Relaxed point defects in KScSe2 (R-3m)

Each is one defect in a periodic cell, named by the atoms that it adds and removes. Nearby atoms may have rearranged, and its site needn't be the most stable one. Unless it was free, the lattice is the bulk crystal's, which may come from another functional.

One Se vacancy (K16Sc16Se31, net moment 1.1 μB), relaxed in r2SCAN:
63
Lattice="7.9907 -4.6134 -7.5539 0 9.2269 -7.5539 15.9814 9.2269 -7.5539" pbc="T T T"
Se 19.927 11.505 -20.422
Sc 21.827 12.602 -18.987
Sc 15.981 9.227 -18.882
Se 17.976 10.378 -17.405
Se 21.972 10.415 -17.397
Se 20.005 13.821 -17.397
K 7.991 4.613 -15.102
K 11.989 4.628 -15.11
K 15.981 4.642 -15.096
K 19.973 4.628 -15.11
K 10.003 8.069 -15.11
K 13.992 8.078 -15.098
K 17.971 8.078 -15.098
K 21.96 8.069 -15.11
K 12.01 11.52 -15.096
K 15.981 11.524 -15.098
K 19.952 11.52 -15.096
K 13.995 14.983 -15.11
K 17.968 14.983 -15.11
Se 12.036 2.278 -12.868
Se 7.991 9.284 -12.868
Se 15.981 2.305 -12.834
Se 7.991 2.35 -12.756
Se 6.031 5.745 -12.756
Se 9.951 5.745 -12.756
Se 13.978 5.767 -12.804
Se 17.985 5.767 -12.804
Se 11.984 9.221 -12.804
Se 15.981 9.227 -12.806
Se 9.987 12.688 -12.834
Se 13.987 12.692 -12.804
Sc 10.136 3.375 -11.433
Sc 7.991 7.091 -11.433
Sc 7.991 -0.003 -11.318
Sc 14.012 3.461 -11.326
Sc 17.951 3.461 -11.326
Sc 3.992 6.922 -11.318
Sc 11.989 6.922 -11.318
Sc 15.981 6.926 -11.323
Sc 10.003 10.404 -11.326
Sc 13.989 10.377 -11.323
Sc 17.974 10.377 -11.323
Sc 11.973 13.815 -11.326
Se 13.987 1.152 -9.851
Se 7.991 11.537 -9.851
Se 9.991 1.188 -9.843
Se 11.957 4.594 -9.843
Se 15.981 4.608 -9.835
Se 6.024 8.059 -9.843
Se 9.957 8.059 -9.843
Se 13.979 8.071 -9.83
Se 17.984 8.071 -9.83
Se 11.982 11.536 -9.835
Se 15.981 11.539 -9.83
K 7.991 2.333 -7.58
K 6.016 5.753 -7.58
K 9.965 5.753 -7.58
Se 5.995 3.461 -5.28
Se 3.998 -0.006 -5.25
Se 1.994 3.465 -5.25
Sc 5.978 1.177 -3.772
Sc 4.008 4.589 -3.772
Se 4 2.309 -2.281
